Relaxed surfaces of Ta8SbSe (P42/mmc)

Miller indices refer to the conventional cell with roughly a = 5.3 Å, c = 26.2 Å. A slab's termination, or an adsorbate's site, needn't be the most stable one. Unless it was free, the lattice is the bulk crystal's, which may come from another functional.

A (107) slab (16 Sb, 16 Se and 128 Ta atoms), relaxed in r2SCAN with the first 58 atoms held:
160
Lattice="5.2349 0 0 0 44.9815 0 0 0 27.0439" pbc="T T F"
Se 2.617 10.34 11.431
Se 0 32.831 11.431
Ta 0 16.838 11.531
Ta 2.617 5.625 11.584
Ta 1.304 0.87 11.668
Ta 3.931 0.87 11.668
Ta 2.617 41.162 11.828
Ta 0 29.923 11.858
Ta 0 13.961 12.004
Ta 2.617 36.452 12.004
Ta 0 42.982 12.15
Ta 2.617 31.743 12.18
Ta 1.304 27.053 12.34
Ta 3.931 27.053 12.34
Ta 2.617 22.298 12.424
Ta 0 11.085 12.477
Se 2.617 17.583 12.577
Se 0 40.073 12.577
Ta 2.617 12.912 12.751
Ta 0 24.141 12.763
Ta 1.297 8.196 12.932
Ta 3.938 8.196 12.932
Ta 0 37.196 13.049
Ta 2.617 3.499 13.097
Sb 0 21.267 13.239
Sb 2.617 43.757 13.239
Ta 0 5.299 13.376
Ta 2.617 39.009 13.36
Ta 1.33 34.32 13.522
Ta 3.905 34.32 13.522
Ta 0 18.359 13.668
Ta 2.617 29.63 13.683
Sb 0 2.392 13.805
Sb 2.617 24.882 13.805
Ta 2.617 20.159 13.947
Ta 0 31.443 13.995
Ta 1.297 15.462 14.112
Ta 3.938 15.462 14.112
Ta 2.617 10.746 14.293
Ta 0 44.499 14.281
Se 2.617 6.076 14.467
Se 0 28.566 14.467
Ta 2.617 1.36 14.62
Ta 0 12.573 14.567
Ta 1.304 41.587 14.704
Ta 3.931 41.587 14.704
Ta 0 25.658 14.894
Ta 2.617 36.897 14.864
Ta 0 9.697 15.04
Ta 2.617 32.188 15.04
Ta 2.617 27.478 15.216
Ta 0 38.717 15.186
Ta 1.304 22.788 15.376
Ta 3.931 22.788 15.376
Ta 0 6.82 15.513
Ta 2.617 18.034 15.46
Se 2.617 13.318 15.613
Se 0 35.809 15.613
Se 0.508 0.461 7.19
Ta 5.16 26.405 7.646
Sb 0.003 10.87 7.733
Sb 2.624 33.417 7.732
Ta 2.621 38.566 7.879
Ta 2.418 28.972 8.053
Ta 0.003 39.73 8.099
Ta 0.009 7.817 8.287
Ta 1.258 23.901 8.268
Ta 4 23.855 8.266
Ta 2.643 19.588 8.367
Ta 0.032 20.887 8.524
Se 0.004 36.993 8.564
Ta 2.62 10.148 8.694
Se 2.619 14.649 8.738
Ta 2.634 0.599 8.828
Ta 1.25 5.185 8.829
Ta 3.987 5.187 8.824
Ta 0.008 18.234 8.913
Ta 0.008 33.861 8.867
Ta 2.621 40.877 8.946
Ta 0.013 2.154 9.068
Ta 2.613 26.602 9.164
Ta 2.621 36.112 9.15
Ta 0.001 15.23 9.43
Ta 1.337 31.273 9.428
Ta 3.945 31.268 9.447
Ta 5.229 28.385 9.466
Ta 0.033 44.222 9.476
Ta 2.623 17.326 9.748
Se 2.572 21.885 9.78
Ta 2.616 7.775 9.872
Ta 1.299 12.426 9.995
Ta 3.937 12.427 9.994
Ta 0.003 41.359 10.113
Sb 2.63 3.037 10.205
Ta 5.234 9.501 10.308
Sb 5.227 25.561 10.284
Ta 2.638 43.404 10.376
Ta 1.329 38.566 10.511
Ta 3.91 38.565 10.512
Ta 5.219 22.598 10.611
Ta 2.63 33.929 10.631
Sb 2.618 29.089 10.822
Sb 5.232 6.69 10.88
Ta 2.606 24.47 10.91
Ta 0.001 35.638 10.936
Ta 1.303 19.733 11.085
Ta 3.943 19.737 11.079
Ta 0.007 3.779 11.234
Ta 2.619 15.102 11.36
Ta 2.616 8.556 15.684
Ta 5.228 19.879 15.81
Ta 1.291 3.921 15.964
Ta 3.932 3.925 15.959
Ta 5.234 33.002 16.108
Ta 2.629 44.17 16.134
Sb 0.003 16.968 16.164
Sb 2.617 39.55 16.222
Ta 0.016 1.061 16.433
Ta 2.605 34.71 16.413
Ta 1.325 30.075 16.532
Ta 3.906 30.073 16.533
Ta 0.001 14.157 16.736
Ta 2.597 25.236 16.668
Sb 2.605 20.621 16.839
Sb 0.008 43.079 16.759
Ta 5.232 27.28 16.931
Ta 3.936 11.233 17.049
Ta 1.298 11.232 17.05
Ta 2.619 15.883 17.172
Se 2.663 1.773 17.264
Ta 2.612 6.332 17.296
Ta 5.234 8.428 17.614
Ta 5.201 24.417 17.568
Ta 1.29 37.372 17.597
Ta 3.898 37.367 17.616
Ta 0.006 40.255 17.578
Ta 2.614 32.528 17.894
Ta 2.622 42.038 17.88
Ta 5.221 21.504 17.976
Ta 5.227 5.424 18.131
Ta 2.614 27.763 18.098
Ta 1.247 18.471 18.22
Ta 3.985 18.474 18.215
Ta 2.6 23.059 18.216
Ta 5.227 34.779 18.177
Se 2.616 9.009 18.306
Ta 2.614 13.51 18.349
Ta 5.203 2.771 18.52
Se 5.231 31.646 18.48
Ta 2.592 4.07 18.677
Ta 5.226 15.841 18.756
Ta 3.977 44.739 18.776
Ta 1.235 44.784 18.778
Ta 5.231 28.91 18.945
Ta 2.817 39.668 18.99
Ta 2.613 30.074 19.164
Sb 5.231 12.788 19.311
Sb 2.611 35.223 19.312
Ta 0.075 42.235 19.398
Se 4.727 23.197 19.854

A (112) slab (12 Sb, 12 Se and 96 Ta atoms), relaxed in r2SCAN with the first 46 atoms held:
120
Lattice="7.4033 0 0 0 27.117 0 0 0 25.3927" pbc="T T F"
Ta 2.791 12.299 10.821
Ta 0.911 25.858 10.821
Ta 3.702 2.747 11.011
Se 1.851 9.573 11.024
Ta 0 16.305 11.011
Se 1.851 23.131 11.024
Ta 0.929 6.81 11.199
Ta 2.773 20.369 11.199
Ta 6.469 1.224 11.55
Ta 4.636 14.783 11.55
Ta 3.702 5.263 11.725
Ta 5.552 12.043 11.725
Ta 0 18.822 11.725
Ta 5.552 25.601 11.725
Ta 6.469 9.303 11.901
Ta 4.636 22.861 11.901
Ta 0.929 3.716 12.251
Ta 2.773 17.275 12.251
Se 1.851 0.954 12.426
Ta 3.702 7.78 12.44
Se 1.851 14.512 12.426
Ta 0 21.339 12.44
Ta 0.911 11.786 12.63
Ta 2.791 25.344 12.63
Ta 6.475 6.303 12.986
Ta 4.63 19.862 12.986
Sb 5.552 3.528 13.157
Ta 3.702 10.303 13.155
Sb 5.552 17.086 13.157
Ta 0 23.861 13.155
Ta 4.636 0.724 13.314
Ta 6.469 14.282 13.314
Ta 0.934 8.793 13.698
Ta 2.768 22.351 13.698
Sb 1.851 5.988 13.855
Ta 3.702 12.772 13.856
Sb 1.851 19.547 13.855
Ta 0 26.33 13.856
Ta 2.773 3.213 14.026
Ta 0.929 16.771 14.026
Ta 6.493 11.289 14.382
Ta 4.612 24.847 14.382
Ta 0 1.736 14.572
Se 5.552 8.562 14.585
Ta 3.702 15.294 14.572
Se 5.552 22.121 14.585
Se 4.347 0.244 7.561
Se 6.758 13.802 7.561
Se 5.509 10.414 7.743
Se 5.596 23.972 7.743
Ta 5.017 7.739 7.79
Ta 6.088 21.298 7.79
Ta 3.106 2.406 8.229
Ta 1.96 13.156 8.238
Ta 0.595 15.965 8.229
Ta 1.742 26.715 8.238
Ta 7.096 6.044 8.313
Ta 4.009 19.602 8.313
Ta 2.581 10.52 8.475
Ta 1.12 24.078 8.475
Ta 4.486 4.954 8.714
Ta 6.619 18.512 8.714
Ta 5.722 2.165 8.812
Ta 5.383 15.724 8.812
Ta 0.053 8.611 9.02
Ta 4.708 12.769 8.975
Ta 3.649 22.169 9.02
Ta 6.397 26.328 8.975
Ta 2.858 7.437 9.371
Ta 0.844 20.995 9.371
Sb 1.793 4.555 9.571
Sb 1.909 18.113 9.571
Ta 0.028 11.199 9.699
Ta 3.673 24.758 9.699
Ta 1.04 1.693 9.815
Ta 2.662 15.252 9.815
Ta 4.527 9.785 10.156
Ta 6.578 23.343 10.156
Ta 3.73 0.2 10.287
Ta 7.375 13.759 10.287
Sb 5.526 7.044 10.431
Sb 5.578 20.602 10.431
Ta 6.369 4.294 10.504
Ta 4.736 17.852 10.504
Ta 4.585 5.775 14.841
Ta 6.52 19.333 14.841
Ta 2.689 0.199 15.109
Ta 1.012 13.758 15.109
Ta 1.885 11.006 15.212
Ta 1.817 24.565 15.212
Ta 0.047 4.252 15.345
Ta 3.655 17.811 15.345
Ta 2.755 8.215 15.642
Ta 0.947 21.773 15.642
Ta 4.699 2.765 15.759
Ta 6.406 16.323 15.759
Se 5.499 0.063 15.933
Ta 7.385 6.865 15.892
Se 5.606 13.622 15.933
Ta 3.72 20.423 15.892
Ta 4.576 10.59 16.242
Ta 6.529 24.149 16.242
Ta 2.627 5.327 16.507
Ta 1.075 18.886 16.507
Ta 7.32 9.448 16.577
Ta 3.785 23.006 16.577
Ta 2.979 12.996 16.798
Ta 0.722 26.554 16.798
Sb 2.054 2.455 16.854
Sb 1.648 16.013 16.854
Ta 4.925 7.763 17.1
Ta 6.18 21.321 17.1
Ta 6.767 2.266 17.247
Ta 0.246 12.032 17.178
Ta 4.337 15.824 17.247
Ta 3.455 25.591 17.178
Sb 5.515 4.953 17.583
Sb 5.59 18.511 17.583
Ta 2.408 10.256 17.764
Ta 1.294 23.815 17.764

A (215) slab (20 Sb, 20 Se and 160 Ta atoms), relaxed in r2SCAN:
200
Lattice="11.7056 0 0 0 28.5927 0 0 0 24.5483" pbc="T T F"
Ta 2.595 7.801 7.742
Ta 4.673 12.515 7.738
Ta 7.09 23.859 7.709
Ta 0.24 25.097 7.698
Ta 2.222 0.978 7.756
Ta 7.333 2.138 7.758
Ta 9.405 6.633 7.786
Sb 6.936 8.164 7.805
Ta 9.571 13.655 7.785
Ta 0.072 18.189 7.761
Ta 4.93 19.163 7.75
Sb 1.208 22.35 7.831
Ta 1.763 10.468 7.932
Sb 10.538 10.871 7.859
Sb 4.586 25.346 7.881
Ta 11.589 2.33 7.998
Ta 6.507 4.877 7.987
Ta 7.184 11.119 7.955
Ta 5.786 16.573 7.996
Ta 2.696 16.778 7.99
Ta 4.141 21.978 8.045
Ta 9.607 22.588 7.955
Ta 11.159 27.933 7.979
Ta 4.812 28.259 8.049
Ta 0.278 5.184 8.123
Ta 8.699 16.405 8.089
Se 3.693 5.137 8.172
Se 9.366 19.741 8.215
Se 2.209 14.061 8.26
Se 8.372 28.069 8.289
Ta 4.556 9.978 8.549
Ta 4.822 2.501 8.593
Ta 0.147 8.168 8.636
Ta 11.551 15.694 8.606
Ta 2.468 19.694 8.639
Ta 6.936 21.407 8.632
Ta 9.506 25.396 8.623
Ta 9.33 4.176 8.657
Ta 7.126 13.993 8.659
Ta 2.254 27.112 8.702
Ta 2.353 3.127 9.586
Ta 4.722 7.478 9.596
Ta 9.418 8.767 9.592
Ta 11.657 13.23 9.644
Ta 4.75 14.619 9.649
Ta 7.037 18.871 9.585
Ta 0.088 20.282 9.649
Ta 2.315 24.6 9.593
Ta 7.09 25.993 9.597
Ta 9.432 1.751 9.671
Ta 7.595 6.201 10.037
Ta 2.866 11.932 9.999
Ta 8.736 11.943 10.024
Ta 5.256 23.341 10.047
Ta 0.498 0.512 10.112
Ta 6.374 0.457 10.108
Ta 1.776 6.171 10.064
Ta 4.11 17.601 10.076
Ta 9.913 17.659 10.111
Ta 11.117 23.318 10.058
Ta 7.021 3.325 10.191
Ta 1.179 17.646 10.182
Se 3.4 0.598 10.261
Se 10.505 6.199 10.307
Sb 2.347 9.055 10.261
Sb 5.802 11.941 10.268
Se 9.327 14.836 10.298
Se 4.731 20.386 10.257
Sb 8.185 23.388 10.263
Sb 11.703 26.209 10.278
Ta 0.02 3.617 10.626
Ta 7.028 9.335 10.589
Ta 0.01 10.757 10.614
Ta 7.042 16.493 10.611
Ta 2.427 22.162 10.593
Ta 4.707 26.565 10.631
Ta 4.717 5.044 10.715
Ta 9.411 20.793 10.74
Ta 2.359 15.091 10.785
Ta 9.425 27.949 10.804
Ta 4.653 2.652 11.676
Ta 9.353 4.1 11.749
Ta 11.675 8.36 11.728
Ta 4.687 9.718 11.701
Ta 7.008 14.104 11.724
Ta 11.678 15.499 11.693
Ta 2.369 19.782 11.725
Ta 7.016 21.175 11.682
Ta 9.343 25.517 11.737
Ta 2.35 26.979 11.713
Ta 7.668 1.439 12.241
Se 5.856 7.098 12.243
Sb 9.361 10.047 12.228
Ta 9.99 12.875 12.233
Ta 11.091 18.647 12.231
Sb 3.522 24.364 12.238
Ta 1.73 1.546 12.289
Se 10.532 1.528 12.305
Ta 2.341 4.313 12.274
Ta 2.952 7.08 12.259
Ta 8.72 7.187 12.307
Sb 1.16 12.855 12.311
Ta 4.034 12.985 12.256
Se 4.673 15.774 12.287
Ta 5.297 18.572 12.317
Ta 8.194 18.609 12.274
Se 0.009 21.444 12.261
Ta 0.649 24.234 12.293
Ta 6.398 24.344 12.315
Sb 7.027 27.172 12.32
Ta 4.713 0.266 12.82
Ta 7.035 4.526 12.799
Ta 2.332 10.24 12.836
Ta 7.045 11.701 12.811
Ta 2.313 17.436 12.823
Ta 9.38 23.115 12.824
Ta 11.701 27.501 12.847
Ta 0.029 5.974 12.872
Ta 9.371 16.044 12.866
Ta 4.71 21.72 12.856
Ta 6.963 9.269 13.744
Ta 11.671 3.582 13.834
Ta 6.977 16.426 13.808
Ta 2.323 22.128 13.764
Ta 4.662 5.009 13.922
Ta 11.681 10.653 13.918
Ta 9.346 20.726 13.938
Ta 4.673 26.462 13.934
Ta 2.256 15.056 13.955
Ta 9.36 27.884 13.959
Se 5.883 2.427 14.242
Se 1.283 8.028 14.287
Sb 4.685 11.01 14.27
Sb 8.202 13.83 14.285
Se 11.657 16.833 14.291
Se 7.061 22.383 14.251
Sb 10.586 25.278 14.28
Sb 2.335 28.164 14.288
Ta 9.367 5.301 14.358
Ta 4.184 8.113 14.436
Ta 10.014 8.169 14.441
Ta 3.503 19.572 14.367
Ta 6.474 19.559 14.438
Ta 8.793 2.425 14.512
Ta 2.906 2.455 14.484
Ta 5.271 13.901 14.49
Ta 11.132 13.877 14.501
Ta 0.573 19.618 14.472
Ta 1.816 25.286 14.549
Ta 7.652 25.275 14.525
Ta 6.956 6.875 14.877
Ta 4.595 16.937 14.899
Ta 11.638 22.6 14.899
Ta 4.731 23.989 14.905
Ta 11.665 1.148 14.952
Ta 2.33 5.499 14.962
Ta 9.298 11.226 14.951
Ta 2.367 12.618 14.955
Ta 9.351 18.348 14.963
Ta 6.97 28.452 14.956
Ta 2.428 10.107 15.846
Ta 4.535 0.458 15.912
Ta 7.058 4.449 15.891
Ta 6.882 11.823 15.925
Ta 9.452 15.812 15.916
Ta 2.214 17.525 15.91
Ta 4.837 21.525 15.942
Ta 9.262 23.225 15.889
Ta 11.566 6.125 15.955
Ta 0.126 27.24 15.999
Se 8.015 9.15 16.259
Se 7.022 17.477 16.334
Se 2.473 23.157 16.288
Ta 4.405 3.441 16.425
Se 0.989 3.489 16.376
Ta 4.799 6.296 16.55
Ta 11.576 8.959 16.499
Ta 0.541 15.241 16.503
Ta 7.689 20.814 16.46
Ta 9.881 3.749 16.561
Ta 5.229 9.286 16.57
Ta 6.781 14.631 16.594
Ta 1.986 20.44 16.558
Ta 10.602 20.645 16.552
Ta 9.203 26.1 16.594
Ta 2.919 26.751 16.617
Sb 9.452 0.462 16.743
Sb 0.096 11.873 16.667
Sb 3.474 14.868 16.718
Sb 5.85 26.348 16.689
Ta 2.087 0.825 16.806
Ta 6.983 1.993 16.762
Ta 9.055 6.488 16.79
Ta 2.46 7.648 16.792
Ta 4.442 12.122 16.85
Ta 9.298 13.36 16.84
Ta 11.458 18.056 16.798
Ta 4.61 19.03 16.787
Ta 6.817 23.564 16.763
Ta 0.009 24.704 16.811

A (100) slab (16 Sb, 16 Se and 128 Ta atoms), relaxed in r2SCAN with the first 80 atoms held:
160
Lattice="10.4698 0 0 0 26.0868 0 0 0 24.0822" pbc="T T F"
Ta 2.617 0 10.067
Ta 7.852 0 10.067
Ta 0 1.283 10.067
Ta 5.235 1.283 10.067
Ta 0 3.905 10.067
Ta 5.235 3.905 10.067
Sb 2.617 5.243 10.067
Sb 7.852 5.243 10.067
Ta 0 6.522 10.067
Ta 5.235 6.522 10.067
Ta 0 9.138 10.067
Ta 5.235 9.138 10.067
Se 2.617 10.476 10.067
Se 7.852 10.476 10.067
Ta 0 11.76 10.067
Ta 5.235 11.76 10.067
Ta 0 14.327 10.067
Ta 5.235 14.327 10.067
Se 2.617 15.611 10.067
Se 7.852 15.611 10.067
Ta 0 16.949 10.067
Ta 5.235 16.949 10.067
Ta 0 19.565 10.067
Ta 5.235 19.565 10.067
Sb 2.617 20.844 10.067
Sb 7.852 20.844 10.067
Ta 0 22.181 10.067
Ta 5.235 22.181 10.067
Ta 0 24.804 10.067
Ta 5.235 24.804 10.067
Ta 2.617 2.588 11.364
Ta 7.852 2.588 11.364
Ta 2.617 7.866 11.372
Ta 7.852 7.866 11.372
Ta 2.617 13.043 11.397
Ta 7.852 13.043 11.397
Ta 2.617 18.221 11.372
Ta 7.852 18.221 11.372
Ta 2.617 23.499 11.364
Ta 7.852 23.499 11.364
Ta 1.33 0 12.685
Ta 3.905 0 12.685
Ta 6.565 0 12.685
Ta 9.14 0 12.685
Se 0 2.567 12.685
Se 5.235 2.567 12.685
Ta 1.304 5.177 12.685
Ta 3.931 5.177 12.685
Ta 6.539 5.177 12.685
Ta 9.166 5.177 12.685
Sb 0 7.801 12.685
Sb 5.235 7.801 12.685
Ta 1.297 10.455 12.685
Ta 3.938 10.455 12.685
Ta 6.531 10.455 12.685
Ta 9.173 10.455 12.685
Ta 0 13.043 12.685
Ta 5.235 13.043 12.685
Ta 1.297 15.631 12.685
Ta 3.938 15.631 12.685
Ta 6.531 15.631 12.685
Ta 9.173 15.631 12.685
Sb 0 18.286 12.685
Sb 5.235 18.286 12.685
Ta 1.304 20.91 12.685
Ta 3.931 20.91 12.685
Ta 6.539 20.91 12.685
Ta 9.166 20.91 12.685
Se 0 23.52 12.685
Se 5.235 23.52 12.685
Ta 2.617 2.588 14.006
Ta 7.852 2.588 14.006
Ta 2.617 7.866 13.998
Ta 7.852 7.866 13.998
Ta 2.617 13.043 13.973
Ta 7.852 13.043 13.973
Ta 2.617 18.221 13.998
Ta 7.852 18.221 13.998
Ta 2.617 23.499 14.006
Ta 7.852 23.499 14.006
Sb 0.007 7.813 7.24
Sb 5.234 7.819 7.235
Sb 5.242 18.274 7.24
Sb 10.469 18.268 7.235
Ta 0.004 13.043 7.447
Ta 5.239 13.044 7.447
Se 0 2.566 7.574
Se 5.231 2.568 7.576
Ta 1.332 5.22 7.639
Ta 3.904 5.225 7.642
Ta 6.566 5.227 7.64
Ta 9.142 5.222 7.643
Ta 1.331 20.859 7.64
Ta 3.907 20.865 7.643
Ta 6.566 20.867 7.639
Ta 9.139 20.862 7.642
Se 5.235 23.521 7.574
Se 10.466 23.518 7.576
Ta 1.328 0 7.665
Ta 3.908 -0.001 7.668
Ta 6.563 0 7.665
Ta 9.143 0.001 7.668
Ta 1.289 10.431 7.716
Ta 3.943 10.432 7.719
Ta 6.53 10.426 7.717
Ta 9.18 10.42 7.713
Ta 1.295 15.661 7.717
Ta 3.945 15.666 7.713
Ta 6.524 15.655 7.716
Ta 9.178 15.655 7.719
Ta 2.616 2.59 8.579
Ta 7.85 2.592 8.579
Ta 2.621 7.823 8.574
Ta 7.852 7.804 8.563
Ta 2.621 13.047 8.628
Ta 7.856 13.04 8.628
Ta 2.617 18.283 8.563
Ta 7.856 18.264 8.574
Ta 2.615 23.495 8.579
Ta 7.851 23.497 8.579
Ta 5.267 3.849 15.104
Ta 10.447 3.87 15.105
Ta 0.124 11.74 15.12
Ta 5.359 14.347 15.12
Ta 0.032 22.238 15.104
Ta 5.213 22.217 15.105
Ta 0.008 1.326 15.225
Ta 5.228 1.305 15.241
Ta 5.252 6.53 15.187
Ta 0.029 6.564 15.237
Ta 5.211 9.105 15.191
Ta 10.39 9.146 15.189
Se 2.618 10.395 15.188
Ta 5.202 11.748 15.182
Ta 10.437 14.339 15.182
Se 7.853 15.692 15.188
Ta 5.155 16.94 15.189
Ta 10.446 16.982 15.191
Ta 5.264 19.522 15.237
Ta 0.017 19.557 15.187
Ta 5.243 24.761 15.225
Ta 10.463 24.782 15.241
Ta 7.893 10.606 15.343
Ta 2.658 15.481 15.343
Ta 7.854 0.009 15.374
Ta 2.619 26.078 15.374
Sb 2.647 5.214 15.493
Sb 7.862 5.276 15.549
Sb 2.628 20.811 15.549
Sb 7.882 20.873 15.493
Ta 2.678 2.446 16.519
Ta 7.833 2.476 16.51
Ta 2.171 7.918 16.481
Ta 7.629 8.174 16.524
Ta 2.393 17.913 16.524
Ta 7.406 18.169 16.481
Ta 2.598 23.611 16.51
Ta 7.911 23.64 16.519
Se 6.207 10.28 17.352
Se 0.972 15.807 17.352

A (103) slab (12 Sb, 12 Se and 96 Ta atoms), relaxed in r2SCAN with the first 54 atoms held:
120
Lattice="5.2349 0 0 0 30.4493 0 0 0 29.2197" pbc="T T F"
Sb 2.617 12.458 11.677
Sb 0 27.682 11.677
Ta 2.617 15.401 11.935
Ta 0 22.995 11.91
Ta 1.33 18.299 12.138
Ta 3.905 18.299 12.138
Ta 2.617 21.198 12.341
Ta 0 13.603 12.366
Sb 0 8.916 12.6
Sb 2.617 24.141 12.6
Ta 0 4.174 12.8
Ta 2.617 27.061 12.835
Ta 1.297 29.957 13.046
Ta 3.938 29.957 13.046
Ta 2.617 2.389 13.277
Ta 0 25.237 13.259
Se 2.617 5.274 13.462
Se 0 20.499 13.462
Ta 2.617 8.183 13.691
Ta 0 15.85 13.719
Ta 1.304 11.164 13.953
Ta 3.931 11.164 13.953
Ta 0 6.421 14.152
Ta 2.617 14.063 14.156
Ta 0 1.725 14.381
Ta 2.617 16.949 14.381
Ta 2.617 19.835 14.605
Ta 0 27.478 14.609
Ta 1.304 22.735 14.808
Ta 3.931 22.735 14.808
Ta 0 18.049 15.042
Ta 2.617 25.716 15.07
Se 0 13.4 15.299
Se 2.617 28.625 15.299
Ta 2.617 1.061 15.484
Ta 0 8.662 15.502
Ta 1.297 3.942 15.715
Ta 3.938 3.942 15.715
Ta 2.617 6.837 15.926
Ta 0 29.725 15.961
Sb 2.617 9.758 16.161
Sb 0 24.982 16.161
Ta 2.617 12.701 16.42
Ta 0 20.295 16.395
Ta 1.33 15.599 16.623
Ta 3.905 15.599 16.623
Ta 2.617 18.498 16.826
Ta 0 10.903 16.851
Sb 0 6.216 17.085
Sb 2.617 21.441 17.085
Ta 0 1.474 17.285
Ta 2.617 24.361 17.32
Ta 1.297 27.257 17.531
Ta 3.938 27.257 17.531
Ta 2.617 18.305 7.68
Sb 2.617 26.947 8.039
Sb 0 11.536 8.082
Ta 0 16.082 8.188
Ta 2.617 30.012 8.484
Ta 1.349 2.246 8.813
Ta 3.886 2.246 8.813
Ta 2.617 5.176 8.83
Ta 0 27.703 8.87
Se 2.617 7.939 9.195
Ta 2.617 11.134 9.174
Ta 0 18.362 9.3
Se 0 23.214 9.263
Ta 1.287 13.832 9.585
Ta 3.948 13.832 9.585
Ta 2.617 16.686 9.573
Ta 0 8.903 9.708
Ta 0 4.567 9.797
Ta 2.617 19.724 9.849
Ta 0 30.123 9.966
Ta 2.617 22.667 10.063
Ta 1.302 25.491 10.377
Ta 3.933 25.491 10.377
Ta 2.617 28.478 10.55
Ta 0 20.704 10.562
Se 2.617 0.84 10.946
Se 0 16.083 10.934
Ta 2.617 3.797 10.988
Ta 0 11.259 10.984
Ta 1.288 6.625 11.311
Ta 3.947 6.625 11.311
Ta 2.617 9.584 11.388
Ta 0 1.969 11.455
Ta 0 22.589 17.75
Se 0 17.773 17.847
Ta 2.617 30.11 17.771
Se 2.617 2.603 17.857
Ta 2.617 5.446 18.228
Ta 0 13.191 18.179
Ta 1.303 8.422 18.396
Ta 3.932 8.422 18.396
Ta 0 3.794 18.77
Ta 2.617 11.298 18.784
Ta 2.617 14.295 18.786
Ta 0 29.492 18.785
Ta 0 24.854 19.058
Ta 1.29 20.048 19.169
Ta 3.945 20.048 19.169
Ta 2.617 17.222 19.251
Se 0 10.796 19.605
Ta 2.617 22.769 19.556
Ta 0 15.434 19.657
Se 2.617 25.989 19.698
Ta 0 6.233 19.894
Ta 1.304 1.246 20.021
Ta 3.931 1.246 20.021
Ta 2.617 28.815 20.154
Ta 2.617 3.947 20.305
Ta 0 27.288 20.34
Ta 0 17.838 20.602
Sb 2.617 7.001 20.738
Sb 0 22.305 20.676
Ta 1.33 12.988 20.835
Ta 3.905 12.988 20.835
Ta 2.617 15.53 21.216
Ta 0 29.631 21.481
